Relaxed structures from a DFT study of interstitial O at the (112)[1-10] symmetric tilt grain boundary in C11b MoSi2

They can include metastable forms and reference structures, such as a clean host or a free molecule. Learned potentials proposed many of the starting structures, and made any amorphous part.

A bicrystal and its third vector (Mo56OSi112), relaxed in r2SCAN:
169
Lattice="9.056 0 0 4.528 9.0347 0 0 0 28.2789" pbc="T T T"
Mo 1.131 0.515 0
Mo 5.659 0.515 0
Mo 5.659 5.032 0
Mo 10.187 5.032 0
Si 3.395 4.013 1.129
Si 7.923 4.013 1.129
Si 7.923 8.53 1.13
Si 12.451 8.531 1.13
Si 5.659 2.733 1.342
Si 10.187 2.733 1.342
Si 5.659 7.25 1.343
Si 10.187 7.25 1.343
Mo 3.395 1.691 2.201
Mo 7.923 1.691 2.201
Mo 3.395 6.208 2.2
Mo 7.923 6.208 2.201
Si 1.131 0.557 2.745
Si 5.659 0.557 2.745
Si 5.659 5.075 2.745
Si 10.187 5.075 2.745
Si 3.395 3.954 3.555
Si 7.923 3.954 3.556
Si 7.923 8.471 3.556
Si 12.451 8.472 3.556
Mo 5.659 2.819 4.091
Mo 10.187 2.819 4.09
Mo 5.659 7.336 4.09
Mo 10.187 7.336 4.091
Si 3.395 1.7 4.742
Si 7.923 1.7 4.743
Si 3.395 6.218 4.742
Si 7.923 6.217 4.743
Si 1.131 0.549 5.41
Si 5.659 0.549 5.412
Si 5.659 5.068 5.412
Si 10.186 5.068 5.412
Mo 3.395 3.952 6.087
Mo 7.922 3.952 6.089
Mo 7.923 8.469 6.089
Mo 12.451 8.47 6.088
Si 5.659 2.831 6.701
Si 10.187 2.833 6.701
Si 5.659 7.349 6.701
Si 10.186 7.35 6.703
Si 3.397 1.683 7.391
Si 7.922 1.684 7.4
Si 3.393 6.2 7.398
Si 7.922 6.202 7.399
Mo 1.131 0.564 8.011
Mo 5.659 0.562 8.015
Mo 5.658 5.081 8.013
Mo 10.184 5.081 8.014
Si 3.395 3.964 8.685
Si 7.922 3.968 8.689
Si 7.926 8.484 8.693
Si 12.452 8.485 8.682
Si 5.67 2.818 9.35
Si 10.182 2.82 9.35
Si 5.658 7.329 9.353
Si 10.182 7.33 9.359
Mo 3.4 1.7 10
Mo 7.92 1.693 10.017
Mo 3.391 6.212 10.008
Mo 7.922 6.215 10.015
Si 1.181 0.562 10.536
Si 5.648 0.556 10.549
Si 5.657 5.081 10.553
Si 10.184 5.079 10.557
Si 7.937 3.974 11.345
Si 12.415 8.439 11.314
Si 3.381 3.971 11.36
Si 7.906 8.484 11.394
Mo 5.67 2.841 11.894
Mo 10.173 2.824 11.88
Mo 5.647 7.315 11.891
Mo 10.181 7.337 11.914
Si 3.486 1.816 12.689
Si 7.843 1.84 12.773
Si 3.38 6.281 12.783
Si 7.931 6.31 12.779
Si 0.732 0.478 12.874
Si 5.663 0.494 12.992
Si 5.663 5.021 13
Si 10.195 5.002 13.001
O 1.813 0.642 14.139
Mo 3.424 3.988 14.139
Mo 7.922 4.011 14.139
Mo 8.093 8.504 14.139
Mo 12.345 8.501 14.139
Si 5.662 0.494 15.287
Si 5.663 5.021 15.279
Si 10.195 5.002 15.278
Si 0.732 0.478 15.404
Si 7.843 1.84 15.506
Si 3.38 6.281 15.496
Si 7.931 6.31 15.5
Si 3.486 1.816 15.589
Mo 5.67 2.841 16.384
Mo 10.173 2.824 16.399
Mo 5.647 7.315 16.388
Mo 10.181 7.337 16.364
Si 3.381 3.971 16.918
Si 7.937 3.974 16.933
Si 7.906 8.484 16.885
Si 12.416 8.439 16.965
Si 1.181 0.562 17.743
Si 5.648 0.556 17.729
Si 5.657 5.081 17.726
Si 10.185 5.079 17.722
Mo 3.4 1.7 18.279
Mo 7.92 1.692 18.262
Mo 3.391 6.212 18.27
Mo 7.922 6.215 18.263
Si 5.671 2.818 18.928
Si 10.182 2.82 18.929
Si 5.659 7.328 18.926
Si 10.182 7.33 18.92
Si 3.395 3.964 19.594
Si 7.922 3.968 19.589
Si 7.926 8.484 19.585
Si 12.452 8.484 19.597
Mo 1.131 0.564 20.267
Mo 5.66 0.562 20.264
Mo 5.659 5.081 20.266
Mo 10.185 5.081 20.265
Si 3.398 1.683 20.888
Si 7.922 1.684 20.879
Si 3.393 6.2 20.881
Si 7.923 6.202 20.88
Si 5.659 2.831 21.578
Si 10.187 2.833 21.577
Si 5.659 7.349 21.578
Si 10.187 7.349 21.576
Mo 3.395 3.952 22.191
Mo 7.922 3.952 22.189
Mo 7.923 8.469 22.189
Mo 12.452 8.47 22.191
Si 1.131 0.549 22.868
Si 5.659 0.549 22.866
Si 5.659 5.067 22.867
Si 10.186 5.068 22.866
Si 3.395 1.7 23.537
Si 7.923 1.7 23.535
Si 3.395 6.218 23.537
Si 7.923 6.217 23.536
Mo 5.659 2.819 24.188
Mo 10.187 2.819 24.188
Mo 5.659 7.336 24.189
Mo 10.187 7.336 24.188
Si 3.395 3.954 24.724
Si 7.923 3.954 24.723
Si 7.923 8.471 24.722
Si 12.451 8.472 24.723
Si 1.131 0.557 25.534
Si 5.659 0.557 25.533
Si 5.659 5.075 25.533
Si 10.187 5.075 25.533
Mo 3.395 1.691 26.078
Mo 7.923 1.691 26.077
Mo 3.395 6.208 26.078
Mo 7.923 6.208 26.078
Si 5.659 2.733 26.936
Si 10.187 2.733 26.936
Si 5.659 7.25 26.936
Si 10.187 7.25 26.936
Si 3.395 4.013 27.15
Si 7.923 4.013 27.149
Si 7.923 8.53 27.149
Si 12.451 8.531 27.149

A bicrystal and its third vector (Mo28OSi56), relaxed in r2SCAN:
85
Lattice="4.528 4.5174 0 -4.528 4.5174 0 0 -0.0002 28.366" pbc="T T T"
Mo -3.394 5.032 0.001
Mo 1.134 5.032 0.001
Si -1.131 4.013 1.131
Si 3.397 4.013 1.131
Si 1.133 2.733 1.345
Si 1.133 7.25 1.345
Mo -1.132 1.69 2.203
Mo -1.131 6.207 2.202
Si -3.395 5.075 2.747
Si 1.132 5.075 2.747
Si -1.132 3.953 3.558
Si 3.396 3.954 3.557
Mo 1.132 2.819 4.092
Mo 1.132 7.336 4.092
Si -1.132 1.7 4.745
Si -1.132 6.217 4.743
Si -3.396 5.067 5.414
Si 1.132 5.067 5.415
Mo -1.132 3.951 6.091
Mo 3.397 3.952 6.09
Si 1.132 2.832 6.703
Si 1.133 7.349 6.702
Si -1.134 1.683 7.405
Si -1.129 6.201 7.394
Mo -3.395 5.082 8.014
Mo 1.131 5.08 8.017
Si -1.129 3.965 8.692
Si 3.398 3.971 8.686
Si 1.124 2.817 9.353
Si 1.143 7.33 9.35
Mo -1.132 1.694 10.022
Mo -1.132 6.217 10
Si -3.351 5.084 10.548
Si 1.121 5.072 10.563
Si 3.356 3.94 11.318
Si -1.133 3.977 11.39
Mo 1.116 2.82 11.898
Mo 1.131 7.329 11.885
Si -1.059 6.323 12.703
Si -1.203 1.845 12.814
Si -3.782 4.999 12.908
Si 1.157 5 13.025
Mo -0.944 3.998 14.185
Mo 3.316 3.973 14.184
O -2.708 5.134 14.185
Si 1.157 4.999 15.344
Si -3.783 4.998 15.461
Si -1.203 1.845 15.556
Si -1.059 6.323 15.665
Mo 1.116 2.819 16.471
Mo 1.132 7.329 16.484
Si -1.133 3.977 16.979
Si 3.356 3.94 17.051
Si -3.35 5.084 17.821
Si 1.121 5.072 17.806
Mo -1.132 1.693 18.347
Mo -1.131 6.217 18.369
Si 1.124 2.817 19.016
Si 1.144 7.33 19.019
Si -1.129 3.965 19.677
Si 3.398 3.971 19.683
Mo -3.395 5.081 20.355
Mo 1.131 5.079 20.352
Si -1.134 1.683 20.964
Si -1.129 6.201 20.975
Si 1.132 2.832 21.666
Si 1.133 7.349 21.666
Mo -1.132 3.951 22.278
Mo 3.397 3.952 22.279
Si -3.395 5.067 22.955
Si 1.132 5.067 22.954
Si -1.131 1.7 23.624
Si -1.131 6.217 23.626
Mo 1.133 2.819 24.277
Mo 1.132 7.336 24.277
Si -1.131 3.953 24.811
Si 3.397 3.954 24.811
Si -3.395 5.075 25.622
Si 1.133 5.074 25.621
Mo -1.131 1.69 26.166
Mo -1.131 6.207 26.167
Si 1.133 2.733 27.023
Si 1.133 7.25 27.023
Si -1.131 4.013 27.238
Si 3.397 4.013 27.238

A bicrystal and its third vector (Mo14OSi28), relaxed in r2SCAN:
43
Lattice="4.528 0 0.0003 0 4.5174 0.0002 0.0021 0.001 28.5542" pbc="T T T"
Mo 1.134 0.513 0
Si 3.398 4.012 1.13
Si 1.134 2.731 1.344
Mo 3.397 1.689 2.202
Si 1.134 0.556 2.746
Si 3.397 3.953 3.556
Mo 1.133 2.818 4.092
Si 3.397 1.699 4.742
Si 1.133 0.549 5.414
Mo 3.397 3.951 6.09
Si 1.133 2.832 6.701
Si 3.397 1.682 7.395
Mo 1.132 0.564 8.017
Si 3.4 3.969 8.686
Si 1.133 2.816 9.346
Mo 3.395 1.696 10.008
Si 1.155 0.56 10.568
Si 3.357 3.969 11.35
Mo 1.125 2.808 11.89
Si 3.401 1.872 12.704
Si 0.78 0.45 12.996
O 1.854 0.726 14.272
Mo 3.449 3.867 14.279
Si 0.788 0.452 15.556
Si 3.405 1.871 15.856
Mo 1.128 2.811 16.665
Si 3.361 3.973 17.202
Si 1.158 0.562 17.987
Mo 3.398 1.698 18.547
Si 1.137 2.818 19.208
Si 3.403 3.972 19.868
Mo 1.135 0.566 20.538
Si 3.401 1.685 21.16
Si 1.137 2.834 21.854
Mo 3.401 3.954 22.465
Si 1.137 0.551 23.141
Si 3.401 1.701 23.813
Mo 1.137 2.82 24.463
Si 3.401 3.955 24.998
Si 1.137 0.558 25.809
Mo 3.401 1.691 26.353
Si 1.137 2.734 27.211
Si 3.402 4.014 27.425
